Relaxed surfaces of Ag3Sc2V3O12 (Ia-3d)

Miller indices refer to the conventional cell with roughly a = 12.7 Å. A slab's termination, or an adsorbate's site, needn't be the most stable one. Unless it was free, the lattice is the bulk crystal's, which may come from another functional.

A (100) slab with AgSc2V5O18 beyond the crystal's formula (Ag22O102Sc16V26), relaxed in r2SCAN:
166
Lattice="12.6994 0 0 0 12.6994 0 0 0 29.6498" pbc="T T F"
O 5.935 3.256 7.253
O 12.201 9.115 7.263
O 6.02 12.577 8.629
O 6.939 6.598 8.654
O 0.642 7.125 8.722
V 0.177 8.771 8.663
Ag 0.76 11.701 8.744
O 12.059 0.562 8.795
V 5.697 3.172 8.814
O 1.662 9.795 8.938
Ag 8.021 12.134 9.025
O 1.846 4.804 9.051
O 4.335 1.952 9.288
O 4.804 4.547 9.417
O 9.252 5.152 9.439
Ag 5.024 6.814 9.418
O 10.024 11.417 9.368
O 7.23 2.983 9.662
O 3.061 7.428 9.672
V 4.92 0.256 9.791
V 8.063 6.365 9.878
V 10.983 0.083 9.96
Ag 11.297 6.041 10.01
V 1.831 6.158 10.04
O 11.666 9.027 9.956
O 3.81 11.645 9.966
Sc 3.323 9.598 10.065
Sc 9.235 3.275 10.246
Sc 2.993 3.523 10.218
O 8.977 7.785 10.166
O 9.87 1.365 10.306
O 5.276 8.953 10.338
Sc 9.761 9.64 10.321
O 7.714 10.23 10.649
O 11.311 3.748 10.729
O 1.179 2.712 10.825
O 5.77 0.537 11.236
O 7.133 5.913 11.246
O 0.451 6.457 11.155
O 2.816 5.292 11.252
O 11.877 12.235 11.334
V 6.442 9.563 11.517
Ag 0.201 9.817 11.649
Ag 6.154 3.182 11.72
V 12.554 3.182 11.746
O 2.609 9.276 11.909
O 3.756 2.621 11.969
O 8.785 3.775 12.124
O 10.109 10.1 12.241
O 5.722 10.75 12.542
O 4.467 7.236 12.591
O 7.07 8.356 12.574
O 1.863 0.599 12.693
O 11.895 1.916 12.74
O 10.652 5.882 12.652
O 8.293 12.214 12.77
O 0.405 4.372 12.909
Sc 6.297 0.002 13.149
Sc 6.358 6.439 13.098
Sc 12.636 0.038 13.202
V 3.128 1.627 13.22
Ag 9.435 1.647 13.244
Sc 12.656 6.393 13.154
V 3.184 8.163 13.166
V 9.442 4.858 13.308
Ag 9.492 8.006 13.283
Ag 3.065 4.931 13.411
Ag 3.139 11.242 13.367
V 9.472 11.181 13.431
O 1.924 7.101 13.638
O 5.784 4.489 13.744
O 4.39 0.597 13.81
O 6.913 1.951 13.808
O 12.065 8.3 13.818
O 0.505 10.777 13.788
O 8.218 5.897 13.923
O 10.727 12.195 14.05
O 2.572 2.68 14.45
O 10.054 3.83 14.52
O 3.735 9.118 14.481
O 8.787 10.176 14.628
V 6.341 3.232 14.801
Ag 12.602 3.276 14.828
V 12.643 9.532 14.849
Ag 6.296 9.577 14.823
O 5.699 7.088 15.018
O 12.047 5.824 15.135
O 0.494 0.604 15.199
O 6.76 12.141 15.166
O 3.678 5.149 15.598
O 9.973 7.657 15.724
O 7.574 3.809 15.832
O 1.224 8.961 15.842
O 2.575 11.486 15.841
O 5.097 2.669 15.862
O 11.385 10.089 15.906
O 8.774 1.255 16.01
Ag 10.943 0.108 16.24
V 4.695 6.403 16.215
Ag 4.632 0.03 16.285
V 11.015 6.435 16.342
V 1.545 0.049 16.43
Sc 3.137 3.239 16.444
Ag 7.868 6.388 16.368
Sc 9.481 3.222 16.5
Ag 1.532 6.44 16.465
Sc 9.434 9.518 16.549
Sc 3.172 9.578 16.499
V 7.712 12.693 16.482
O 11.502 2.772 16.745
O 1.258 3.978 16.914
O 3.664 7.584 16.878
O 2.572 1.314 16.958
O 9.992 5.225 16.998
O 7.515 8.81 17.071
O 5.121 10.157 17.109
O 8.639 11.41 17.058
O 5.776 5.766 17.405
O 12.092 7.096 17.53
O 6.596 0.567 17.738
O 0.549 12.122 17.681
V 12.691 3.322 17.909
Ag 12.693 9.72 17.929
Ag 6.053 2.974 18.003
V 6.31 9.437 18.132
O 3.64 4.005 18.309
O 10.577 0.362 18.4
O 9.957 8.743 18.402
O 2.633 10.102 18.413
O 9.413 2.727 18.498
O 0.46 1.997 18.83
O 12.126 4.566 18.925
O 5.644 8.163 18.998
O 1.808 6.017 19.321
Sc 6.232 6.116 19.326
O 6.92 10.601 19.312
Sc 12.346 0.184 19.433
Sc 12.594 6.643 19.407
O 8.087 6.899 19.481
V 9.712 1.348 19.612
Ag 9.825 4.58 19.648
Sc 6.271 12.555 19.582
O 6.845 4.211 19.694
V 3.088 4.902 19.678
O 4.224 12.066 19.675
V 9.505 7.815 19.771
V 2.915 10.956 19.856
O 8.441 0.117 19.977
O 0.19 8.648 19.991
O 10.718 6.628 20.214
Ag 9.056 10.855 20.231
O 11.322 11.073 20.236
O 4.453 5.855 20.277
O 1.219 11.542 20.361
O 11.065 1.334 20.6
Ag 3.739 7.86 20.624
O 6.068 1.517 20.706
O 2.601 3.827 20.841
V 0 10.18 20.839
Ag 4.163 2.426 20.893
O 8.739 2.53 20.931
V 7.093 2.999 20.986
O 9.27 8.94 20.993
O 3.297 9.861 21.02
O 6.746 3.673 22.386
O 12.618 9.942 22.399

A (100) slab with AgSc2V5O18 beyond the crystal's formula (Ag22O102Sc16V26, net moment 3.7 μB), relaxed in r2SCAN:
166
Lattice="12.6994 0 0 0 12.6994 0 0 0 29.6498" pbc="T T F"
O 5.93 3.245 7.251
O 12.175 9.108 7.273
O 6.948 6.603 8.647
O 6.018 12.566 8.628
O 0.591 7.099 8.724
V 0.155 8.752 8.668
O 12.065 0.555 8.801
V 5.693 3.163 8.811
Ag 0.747 11.677 8.75
O 1.648 9.768 8.939
O 1.871 4.817 9.028
Ag 8.017 12.13 9.032
O 4.333 1.942 9.282
O 4.796 4.536 9.413
O 9.262 5.155 9.442
Ag 5.024 6.789 9.416
O 10.022 11.422 9.376
O 7.229 2.98 9.658
O 3.049 7.43 9.69
V 4.915 0.248 9.788
V 8.063 6.366 9.876
V 10.985 0.086 9.966
Ag 11.309 6.022 10.014
V 1.838 6.157 10.035
O 11.655 9.024 9.97
O 3.803 11.64 9.96
Sc 3.316 9.59 10.062
Sc 9.226 3.279 10.241
Sc 2.99 3.522 10.211
O 8.979 7.782 10.172
O 9.875 1.373 10.309
O 5.271 8.951 10.341
Sc 9.753 9.641 10.325
O 7.707 10.229 10.645
O 11.31 3.758 10.738
O 1.168 2.717 10.823
O 5.764 0.53 11.235
O 7.135 5.91 11.244
O 0.447 6.456 11.159
O 2.78 5.262 11.257
O 11.875 12.245 11.342
V 6.433 9.563 11.514
Ag 0.199 9.831 11.644
Ag 6.153 3.172 11.72
V 12.552 3.185 11.752
O 2.609 9.285 11.912
O 3.753 2.611 11.963
O 8.782 3.774 12.123
O 10.105 10.103 12.243
O 5.717 10.75 12.542
O 4.456 7.226 12.591
O 7.063 8.356 12.572
O 1.856 0.599 12.692
O 10.652 5.878 12.652
O 11.896 1.926 12.754
O 8.286 12.212 12.771
O 0.405 4.364 12.937
Sc 6.354 6.443 13.093
Sc 12.635 0.038 13.214
V 3.125 1.625 13.219
Ag 9.42 1.639 13.196
Sc 12.659 6.404 13.154
V 3.18 8.168 13.167
Sc 6.289 12.697 13.15
V 9.438 4.86 13.305
Ag 9.49 8.008 13.29
Ag 3.107 4.943 13.411
Ag 3.133 11.245 13.359
V 9.466 11.18 13.433
O 1.912 7.118 13.639
O 5.783 4.49 13.742
O 4.386 0.595 13.813
O 6.908 1.95 13.807
O 12.058 8.3 13.823
O 0.501 10.777 13.788
O 8.217 5.898 13.92
O 10.722 12.197 14.046
O 2.571 2.681 14.445
O 10.053 3.829 14.519
O 3.737 9.117 14.482
O 8.787 10.173 14.632
V 6.341 3.234 14.798
Ag 12.536 3.338 14.825
Ag 6.292 9.583 14.825
V 12.64 9.533 14.852
O 5.701 7.088 15.018
O 12.045 5.821 15.132
O 0.494 0.604 15.204
O 6.757 12.138 15.168
O 3.677 5.152 15.603
O 9.976 7.657 15.73
O 7.574 3.816 15.827
O 1.225 8.966 15.843
O 2.58 11.489 15.837
O 5.097 2.674 15.862
O 11.384 10.091 15.908
O 8.756 1.263 16.01
Ag 10.931 0.068 16.239
V 4.694 6.408 16.216
Ag 4.629 0.042 16.291
V 11.014 6.436 16.345
V 1.549 0.051 16.431
Sc 3.137 3.239 16.435
Ag 7.866 6.385 16.36
Sc 9.471 3.216 16.496
Ag 1.536 6.454 16.456
Sc 3.177 9.585 16.499
V 7.707 12.694 16.483
Sc 9.431 9.52 16.557
O 11.51 2.77 16.713
O 1.249 3.979 16.896
O 3.663 7.589 16.879
O 2.576 1.319 16.958
O 9.996 5.222 16.998
O 7.518 8.811 17.077
O 5.124 10.158 17.108
O 8.648 11.419 17.059
O 5.771 5.769 17.407
O 12.1 7.093 17.527
O 6.59 0.566 17.737
O 0.563 12.122 17.687
V 12.689 3.323 17.898
Ag 0.002 9.721 17.929
Ag 6.043 2.976 18.005
V 6.312 9.441 18.135
O 3.629 3.999 18.307
O 10.612 0.395 18.393
O 9.963 8.739 18.406
O 2.645 10.11 18.415
O 9.417 2.728 18.491
O 0.458 2.007 18.827
O 12.116 4.564 18.912
O 5.645 8.167 19.005
O 1.801 5.999 19.34
Sc 6.233 6.121 19.325
O 6.924 10.603 19.308
Sc 12.352 0.185 19.439
Sc 12.595 6.648 19.409
O 8.092 6.896 19.479
V 9.716 1.337 19.614
Ag 9.852 4.565 19.636
Sc 6.284 12.558 19.587
O 6.85 4.22 19.68
V 3.089 4.89 19.684
O 4.234 12.072 19.689
V 9.508 7.811 19.774
V 2.927 10.959 19.861
O 8.444 0.126 19.96
O 0.194 8.646 19.992
O 10.719 6.612 20.208
Ag 9.085 10.851 20.234
O 11.338 11.079 20.236
O 4.452 5.853 20.274
O 1.232 11.542 20.367
O 11.057 1.305 20.622
Ag 3.744 7.858 20.617
O 6.106 1.526 20.71
O 2.619 3.809 20.849
V 0.012 10.182 20.839
Ag 4.197 2.427 20.899
O 8.774 2.584 20.926
V 7.121 3.02 20.981
O 9.272 8.927 21.003
O 3.308 9.856 21.021
O 6.765 3.699 22.377
O 12.629 9.945 22.399

A (100) slab with AgSc2V5O16 beyond the crystal's formula (Ag22O100Sc16V26), relaxed in r2SCAN:
164
Lattice="12.6994 0 0 0 12.6994 0 0 0 29.6498" pbc="T T F"
O 6.073 3.006 7.191
O 12.387 9.763 7.194
V 5.842 2.919 8.752
O 0.706 5.934 8.822
V 12.171 9.815 8.759
O 6.032 12.167 8.846
O 12.366 0.548 8.858
O 7.146 6.892 8.943
O 4.441 1.725 9.214
O 4.906 4.257 9.337
Ag 11.22 5.99 9.286
O 11.232 8.469 9.32
O 10.782 10.998 9.259
Ag 4.912 6.701 9.397
O 9.167 5.026 9.532
O 2.792 7.709 9.465
O 7.362 2.692 9.62
O 1.004 10.04 9.617
V 4.911 0.069 9.845
V 11.243 12.662 9.866
Ag 1.693 0.218 10.022
O 9.887 1.069 10.026
V 1.662 6.475 10.034
O 3.568 11.647 10.03
Ag 8.058 12.438 10.03
V 8.065 6.271 10.141
Sc 9.358 3.128 10.195
Sc 3.24 3.317 10.242
Sc 3.013 9.581 10.157
Sc 9.603 9.377 10.298
O 5.067 9.147 10.522
O 1.355 2.552 10.571
O 11.417 3.501 10.553
O 7.702 10.113 10.585
O 2.632 5.159 10.654
O 9.046 7.545 10.835
O 5.721 0.433 11.309
O 6.989 5.627 11.345
O 0.624 7.097 11.282
O 12.043 12.343 11.343
V 0.032 3.135 11.549
V 6.35 9.561 11.544
Ag 6.363 3.182 11.701
Ag 0.034 9.532 11.692
O 3.884 2.574 11.99
O 10.271 10.141 12.025
O 8.957 3.541 12.112
O 2.646 9.125 12.072
O 0.577 4.476 12.479
O 1.986 0.52 12.639
O 4.393 6.914 12.645
O 6.857 8.264 12.568
O 5.768 10.75 12.649
O 8.339 12.128 12.631
O 12.196 1.999 12.744
O 10.737 5.69 12.655
Sc 6.351 6.321 13.148
Sc 12.676 6.381 13.079
Sc 0.006 0.047 13.244
V 3.219 1.548 13.238
Ag 3.083 4.781 13.195
Sc 6.377 12.667 13.204
V 9.532 4.695 13.306
Ag 9.467 7.886 13.318
V 3.202 7.957 13.256
Ag 3.239 11.1 13.331
V 9.58 11.136 13.277
Ag 9.555 1.576 13.446
O 6.922 1.908 13.828
O 5.724 4.397 13.798
O 1.918 6.959 13.806
O 12.081 8.298 13.799
O 0.579 10.791 13.781
O 4.436 0.527 13.889
O 8.283 5.744 13.864
O 10.769 12.195 13.931
O 2.583 2.587 14.428
O 3.855 8.889 14.533
O 8.976 10.064 14.462
O 10.146 3.738 14.585
V 6.335 3.175 14.837
Ag 12.639 3.235 14.825
Ag 6.444 9.43 14.825
V -0.001 9.54 14.813
O 12.136 5.729 15.065
O 6.985 12.02 15.117
O 0.588 0.592 15.222
O 5.81 6.898 15.188
O 3.679 5.105 15.719
O 8.915 1.257 15.844
O 10.131 7.591 15.786
O 1.267 8.952 15.822
O 2.647 11.439 15.761
O 5.083 2.596 15.869
O 7.577 3.793 15.851
O 11.477 10.151 15.852
Ag 1.599 6.319 16.203
V 11.18 6.342 16.344
Ag 7.988 6.407 16.332
Ag 4.774 12.635 16.318
Sc 3.128 3.169 16.406
V 4.738 6.295 16.373
Sc 3.207 9.498 16.446
V 1.627 12.655 16.412
V 7.918 12.672 16.394
Ag 11.093 0.092 16.455
Sc 9.553 9.523 16.502
Sc 9.494 3.198 16.571
O 1.176 3.678 16.906
O 2.655 1.188 17.011
O 10.184 5.137 16.995
O 3.746 7.535 17.019
O 5.124 10.106 17
O 8.961 11.482 17.004
O 7.61 9.017 17.082
O 11.399 2.598 17.171
O 12.333 6.918 17.537
O 6.749 0.529 17.578
O 5.733 5.604 17.625
O 0.601 11.991 17.659
Ag 12.692 9.511 17.949
Ag 6.342 3.141 17.957
V 0.04 3.143 18.101
V 6.313 9.524 18.106
O 3.532 3.832 18.306
O 10.247 8.885 18.305
O 2.742 10.153 18.341
O 8.777 2.551 18.368
O 8.329 6.829 18.815
O 10.715 0.543 18.995
O 0.623 1.82 19.078
O 12.373 4.457 19.097
O 5.761 8.173 19.065
O 6.727 10.807 19.128
Sc 6.497 6.272 19.352
Sc 12.557 12.634 19.408
Sc 6.293 0.162 19.493
Sc 0.047 6.516 19.455
V 9.603 7.81 19.509
Ag 2.957 1.482 19.628
V 9.399 1.513 19.616
O 2.106 5.988 19.624
Ag 3.436 7.816 19.619
O 4.228 12.306 19.62
V 3.212 4.631 19.784
V 3.106 10.963 19.804
O 5.835 2.171 20.032
O 0.483 8.512 20.03
O 10.848 6.708 20.118
O 8.165 0.383 20.184
O 7.405 4.643 20.33
Ag 9.173 10.962 20.253
O 11.617 10.968 20.313
Ag 9.884 4.655 20.364
O 4.876 5.093 20.39
O 1.45 11.434 20.436
O 8.983 8.728 20.707
O 9.94 2.469 20.828
O 2.626 3.509 20.791
O 3.707 9.843 20.804
V 6.059 3.703 20.891
V 0.256 10.032 20.898
O 6.111 3.487 22.455
O 0.169 9.801 22.459

A (100) slab with AgSc2V3O10 beyond the crystal's formula (Ag22O94Sc16V24), relaxed in r2SCAN:
156
Lattice="12.6994 0 0 0 12.6994 0 0 0 29.6498" pbc="T T F"
O 0.314 9.708 7.189
O 11.941 11.958 8.445
O 5.84 0 8.581
V 12.609 10.259 8.612
O 0.479 6.341 8.692
O 6.777 6.526 8.738
Ag 4.75 7.061 9.101
Ag 7.692 11.996 9.191
O 8.706 4.623 9.287
O 3.905 1.746 9.371
O 2.718 7.885 9.414
O 11.38 9.24 9.378
Ag 11.152 6.596 9.581
O 10.311 1.406 9.668
O 1.319 10.421 9.658
V 1.634 6.554 9.833
O 9.645 11.398 9.765
V 10.947 12.513 9.786
V 4.866 0.38 9.859
V 7.857 6.026 9.872
O 2.612 5.107 9.991
Sc 9.79 3.265 10.208
O 9.059 7.311 10.185
O 3.844 11.711 10.234
Sc 2.928 3.179 10.298
Sc 9.549 9.344 10.305
Sc 3.143 9.708 10.279
Ag 1.624 12.69 10.385
O 7.591 9.909 10.533
O 1.126 2.412 10.552
O 11.577 3.991 10.552
O 5.059 9.004 10.588
O 5.865 0.849 11.238
O 11.938 12.28 11.165
O 6.928 5.537 11.27
O 0.77 6.94 11.296
Ag 6.421 3.164 11.602
V 12.688 3.197 11.599
Ag 12.668 9.315 11.566
V 6.335 9.486 11.595
O 9.02 3.552 12.024
O 3.707 2.788 12.087
O 2.603 9.15 12.124
O 10.116 9.857 12.136
O 11.93 2.016 12.585
O 0.76 4.361 12.602
O 4.401 6.967 12.641
O 6.951 8.226 12.611
O 5.76 10.791 12.582
O 8.283 12.054 12.613
O 1.862 0.685 12.666
O 10.814 5.69 12.67
Sc 6.345 0.021 13.092
Sc 12.605 0.032 13.142
Sc 0.072 6.327 13.136
Sc 6.343 6.307 13.119
V 3.133 1.656 13.307
V 9.572 4.691 13.273
V 3.2 7.986 13.297
V 9.488 11.046 13.276
Ag 9.414 1.534 13.377
Ag 3.251 4.831 13.387
Ag 3.174 11.153 13.43
Ag 9.517 7.86 13.454
O 12.143 8.254 13.744
O 0.55 10.812 13.7
O 4.381 0.56 13.784
O 8.303 5.74 13.79
O 10.727 12.128 13.807
O 6.889 1.925 13.856
O 5.762 4.41 13.854
O 1.96 6.928 13.871
O 10.154 3.71 14.548
O 2.547 2.645 14.582
O 3.811 8.946 14.572
O 8.891 10.095 14.563
V 0.004 9.545 14.748
Ag 12.694 3.18 14.825
Ag 6.339 9.535 14.825
V 6.329 3.17 14.902
O 0.53 0.628 15.068
O 12.164 5.721 15.102
O 5.78 6.984 15.087
O 6.928 12.063 15.078
O 8.946 1.215 15.779
O 3.746 5.147 15.843
O 1.25 8.986 15.793
O 11.464 10.113 15.796
O 5.062 2.624 15.95
O 7.62 3.731 15.906
O 10.134 7.572 15.859
O 2.615 11.493 15.866
Ag 4.722 0 16.22
Ag 8.014 6.357 16.196
V 1.519 0.042 16.343
Ag 1.641 6.461 16.273
Ag 11.044 12.623 16.263
V 11.184 6.303 16.377
V 4.828 6.386 16.373
V 7.889 12.675 16.352
Sc 9.547 3.103 16.514
Sc 3.143 3.269 16.508
Sc 9.567 9.531 16.531
Sc 3.154 9.529 16.558
O 2.49 1.313 16.984
O 11.513 2.415 17.048
O 10.184 5.06 16.98
O 3.82 7.591 17.037
O 7.648 8.923 17.039
O 8.908 11.473 17.009
O 1.159 3.945 17.065
O 5.084 10.114 17.068
O 6.724 0.572 17.526
O 6.018 5.759 17.514
O 12.323 6.854 17.626
O 0.387 12.168 17.562
Ag 0.011 9.454 18.048
Ag 6.559 3.206 18.084
V 12.677 3.186 18.051
V 6.388 9.539 18.055
O 8.934 2.405 18.354
O 10.337 8.946 18.38
O 2.326 10.009 18.412
O 3.595 3.936 18.485
O 0.763 2.049 19.098
O 11.883 4.297 19.098
O 5.965 8.283 19.117
O 6.87 10.815 19.062
Ag 3.184 1.55 19.265
Sc 6.531 6.325 19.345
Sc 6.166 0.032 19.371
Sc 12.695 0.247 19.352
Sc 12.61 6.084 19.442
O 4.164 12.03 19.416
O 8.564 6.815 19.465
O 10.768 0.563 19.659
V 9.321 1.541 19.817
V 9.848 8.017 19.778
V 2.794 11.008 19.791
V 3.361 4.927 19.863
O 4.477 6.23 19.884
O 5.454 1.856 19.992
O 1.769 5.563 19.982
Ag 9.278 4.722 20.069
O 7.989 0.457 20.236
O 6.634 4.494 20.272
O 1.429 11.969 20.279
O 11.251 7.168 20.363
Ag 3.878 8.183 20.458
Ag 8.813 11.124 20.548
O 9.349 9.098 20.912
O 9.533 2.695 20.958
V 5.615 3.265 21.038
O 3.174 10.034 21.069
O 3.916 3.933 21.205
O 6.167 2.861 22.46

A (100) slab with AgSc2V3O10 beyond the crystal's formula (Ag22O94Sc16V24, net moment 1.9 μB), relaxed in r2SCAN:
156
Lattice="12.6994 0 0 0 12.6994 0 0 0 29.6498" pbc="T T F"
O 0.281 9.657 7.168
O 11.957 11.891 8.426
V 12.599 10.215 8.596
O 5.81 12.659 8.6
O 0.487 6.314 8.693
O 6.765 6.506 8.724
Ag 4.754 7.06 9.087
Ag 7.711 12.012 9.081
O 8.697 4.623 9.292
O 3.889 1.722 9.378
O 2.732 7.849 9.423
O 11.377 9.189 9.391
Ag 11.145 6.643 9.54
O 1.329 10.353 9.632
O 9.612 11.345 9.657
O 10.248 1.408 9.76
V 1.633 6.53 9.839
V 10.939 12.495 9.779
V 4.848 0.358 9.878
V 7.847 6.026 9.865
O 2.606 5.081 10.008
Sc 9.784 3.255 10.217
O 9.026 7.322 10.162
Sc 2.922 3.159 10.307
Sc 9.533 9.385 10.264
Sc 3.129 9.684 10.278
O 3.821 11.698 10.272
Ag 1.585 12.647 10.365
O 1.116 2.418 10.585
O 11.575 3.989 10.592
O 5.05 8.994 10.62
O 7.561 9.921 10.582
O 5.853 0.846 11.247
O 12.022 12.263 11.169
O 6.916 5.543 11.275
O 0.761 6.926 11.297
Ag 6.41 3.169 11.596
V 12.681 3.198 11.627
Ag 12.654 9.347 11.551
V 6.317 9.488 11.629
O 9.001 3.578 12.041
O 3.718 2.783 12.098
O 2.585 9.125 12.13
O 10.108 9.879 12.116
O 11.926 2.015 12.612
O 0.751 4.364 12.63
O 6.942 8.225 12.648
O 5.735 10.799 12.619
O 8.286 12.063 12.616
O 1.894 0.689 12.681
O 10.79 5.709 12.679
O 4.384 6.951 12.651
Sc 6.348 0.024 13.089
Sc 12.608 0.006 13.073
Sc 0.06 6.339 13.128
Sc 6.332 6.304 13.113
Ag 9.425 1.538 13.35
V 3.148 1.659 13.324
V 9.555 4.705 13.282
V 3.183 7.971 13.303
V 9.494 11.053 13.265
Ag 3.232 4.82 13.421
Ag 9.494 7.876 13.425
Ag 3.186 11.149 13.402
O 12.136 8.265 13.739
O 0.568 10.803 13.713
O 4.395 0.576 13.814
O 8.287 5.741 13.814
O 10.739 12.124 13.797
O 6.903 1.934 13.851
O 5.751 4.405 13.858
O 1.943 6.919 13.886
O 10.145 3.729 14.548
O 2.557 2.634 14.59
O 3.797 8.932 14.568
O 8.905 10.108 14.552
Ag 0.01 3.165 14.825
V 0.007 9.544 14.751
Ag 6.34 9.534 14.825
V 6.33 3.168 14.899
O 0.541 0.618 15.06
O 12.145 5.73 15.102
O 5.766 6.97 15.098
O 6.942 12.077 15.082
O 8.955 1.232 15.763
O 10.133 7.587 15.836
O 1.241 8.971 15.798
O 11.47 10.123 15.792
O 2.599 11.479 15.836
O 5.071 2.607 15.937
O 7.609 3.739 15.911
O 3.75 5.136 15.853
Ag 7.998 6.381 16.224
Ag 11.054 12.642 16.229
Ag 4.725 12.689 16.247
V 1.516 0.027 16.326
Ag 1.637 6.45 16.3
V 7.904 12.691 16.346
V 11.169 6.32 16.368
V 4.821 6.38 16.385
Sc 9.535 3.115 16.522
Sc 9.571 9.542 16.537
Sc 3.168 3.267 16.576
Sc 3.151 9.526 16.561
O 2.486 1.281 16.968
O 11.51 2.424 17.019
O 1.16 3.949 17.037
O 10.166 5.084 16.971
O 3.812 7.588 17.034
O 7.65 8.932 17.002
O 5.075 10.139 17.031
O 8.923 11.49 16.999
O 6.75 0.59 17.519
O 5.995 5.767 17.533
O 12.296 6.873 17.608
O 0.392 12.156 17.551
V 12.676 3.193 18.023
V 6.386 9.558 18.021
Ag 6.528 3.221 18.098
Ag 0.005 9.464 18.054
O 8.948 2.414 18.353
O 10.331 8.959 18.375
O 2.329 10.021 18.403
O 3.611 3.852 18.481
O 6.88 10.824 19.03
O 0.757 2.059 19.064
O 11.885 4.299 19.058
O 5.953 8.313 19.067
Sc 0.016 0.253 19.342
Ag 3.227 1.59 19.285
Sc 6.19 0.046 19.372
Sc 12.619 6.09 19.433
Sc 6.489 6.341 19.386
O 4.176 12.053 19.378
O 8.552 6.848 19.487
O 10.794 0.569 19.642
V 9.344 1.542 19.811
V 9.849 8.027 19.785
V 2.816 11.027 19.772
V 3.379 4.936 19.871
O 1.767 5.626 19.89
O 5.522 1.846 20.017
O 4.529 6.262 19.992
Ag 9.231 4.729 20.11
O 8.026 0.443 20.227
O 6.686 4.497 20.259
O 1.453 11.985 20.271
O 11.252 7.177 20.358
Ag 3.862 8.163 20.568
Ag 8.815 11.12 20.563
O 9.368 9.109 20.926
O 9.56 2.688 20.957
O 3.216 10.065 21.05
V 5.659 3.275 21.054
O 3.983 3.917 21.224
O 6.218 2.893 22.482

A (100) slab with Ag8V4O16 beyond the crystal's formula (Ag26O88Sc12V22), relaxed in r2SCAN:
148
Lattice="12.6994 0 0 0 12.6994 0 0 0 27.5994" pbc="T T F"
Ag 0.435 9.052 7.638
Ag 5.557 3.233 7.663
O 8.702 11.013 7.739
O 3.285 2.995 7.774
O 2.579 8.779 7.861
O 7.385 4.721 8.042
O 9.942 5.975 8.045
O 10.853 8.988 7.995
O 1.075 1.138 8.328
O 4.977 7.398 8.289
V 9.892 10.379 8.686
Ag 2.913 4.904 8.797
V 2.555 1.874 8.868
Ag 7.679 12.665 8.87
V 8.798 5.069 8.983
Ag 11.174 7.192 9.031
V 3.544 8.075 9.019
O 10.974 11.709 8.995
O 3.629 0.649 9.179
Sc 6.13 6.052 9.221
Sc 0.073 12.446 9.351
O 6.639 1.852 9.508
Ag 3.864 11.318 9.627
O 2.662 6.8 9.723
O 0.946 10.679 9.655
O 9.414 3.809 9.943
O 5.374 4.306 9.883
O 8.028 6.219 10.01
O 12.67 8.105 9.998
O 9.089 9.837 10.103
O 11.682 5.634 10.309
O 3.947 9.28 10.323
O 2.196 2.769 10.359
Ag 0.494 4.138 10.4
Ag 6.377 9.673 10.577
V 6.075 2.916 10.668
V 0.302 9.552 10.812
O 5.553 6.978 10.953
O 7.063 11.857 11.045
O 0.484 0.374 11.176
O 8.914 1.165 11.48
O 11.589 10.172 11.522
O 4.804 2.208 11.618
O 10.154 7.589 11.581
O 7.306 3.468 11.755
Ag 1.57 6.463 11.821
O 3.602 5.098 11.868
V 11.052 6.205 11.905
Sc 9.355 3.087 11.966
O 1.44 9.063 12.007
O 2.758 11.512 11.953
Sc 9.575 9.566 12.072
Ag 4.947 12.655 12.089
V 8.007 12.611 12.231
Ag 11.116 0.093 12.326
Sc 3.055 3.141 12.252
V 4.699 6.345 12.294
Ag 7.905 6.538 12.293
Sc 3.4 9.563 12.446
O 11.359 2.526 12.533
O 9.999 5.038 12.524
V 1.584 12.631 12.462
O 1.097 3.72 12.775
O 7.671 9.141 12.817
O 9.197 11.455 12.793
O 3.778 7.621 12.942
O 5.242 10.354 12.89
O 2.466 1.267 13.021
O 12.292 6.537 13.044
O 5.881 5.78 13.411
O 7.006 0.468 13.513
V 12.514 3.06 13.68
O 0.629 11.897 13.667
Ag 6.336 3.189 13.8
Ag 12.632 9.592 13.8
O 10.327 8.895 13.932
V 6.465 9.71 13.92
O 9.056 2.519 14.086
O 3.745 3.643 14.189
O 8.258 7.058 14.578
O 2.987 9.932 14.555
O 11.87 4.282 14.709
O 1.904 5.746 14.657
O 10.769 0.327 14.807
O 0.384 1.853 14.782
O 5.804 8.427 14.825
V 9.593 7.94 15.137
O 6.998 10.865 15.066
O 4.487 12.225 15.075
Sc 12.661 6.124 15.154
Ag 2.987 1.62 15.306
V 3.18 4.826 15.305
Sc 6.384 6.47 15.347
Ag 9.431 11.108 15.274
V 9.613 1.517 15.369
Ag 9.569 4.578 15.51
Sc 12.658 12.649 15.528
Sc 6.438 0.17 15.633
O 10.712 6.767 15.646
O 0.461 8.085 15.593
O 4.426 5.923 15.731
V 3.32 11.172 15.694
O 6.057 2.218 15.844
Ag 3.062 7.954 15.778
O 7.317 4.721 15.982
O 1.936 12.07 16.018
O 8.36 0.611 16.12
O 12.052 10.635 16.077
O 9.151 9.041 16.423
O 10.367 2.461 16.554
O 2.547 3.972 16.646
V 12.672 9.223 16.787
V 6.608 3.449 16.931
Ag 12.551 3.148 17.023
O 6.756 7.329 17.241
Ag 5.387 9.03 17.199
O 0.244 5.577 17.277
O 3.891 10.542 17.291
O 12.387 0.436 17.496
O 3.306 1.497 17.59
O 1.42 9.554 17.602
O 5.715 0.111 17.657
O 5.219 4.151 17.716
O 2.725 6.863 17.876
O 11.545 8.579 17.944
Ag 10.906 5.66 17.972
O 7.673 2.886 18.092
Sc 9.778 9.451 18.249
Sc 3.472 3.395 18.379
O 8.875 5.896 18.42
V 4.456 0.727 18.616
V 1.45 5.98 18.58
Ag 2.333 11.05 18.569
O 10.515 11.25 18.604
Ag 9.559 1.845 18.729
V 7.651 6.97 18.731
Ag 4.621 6.611 18.803
V 11.845 12.332 18.913
O 2.126 4.547 19.311
O 8.387 8.45 19.271
O 4.803 2.139 19.557
O 0.536 11.371 19.605
O 3.55 12.282 19.555
O 0.746 6.945 19.738
O 6.529 6.24 19.826
O 11.211 0.823 19.86
Ag 6.291 3.967 19.936
Ag 0.473 9.09 19.962
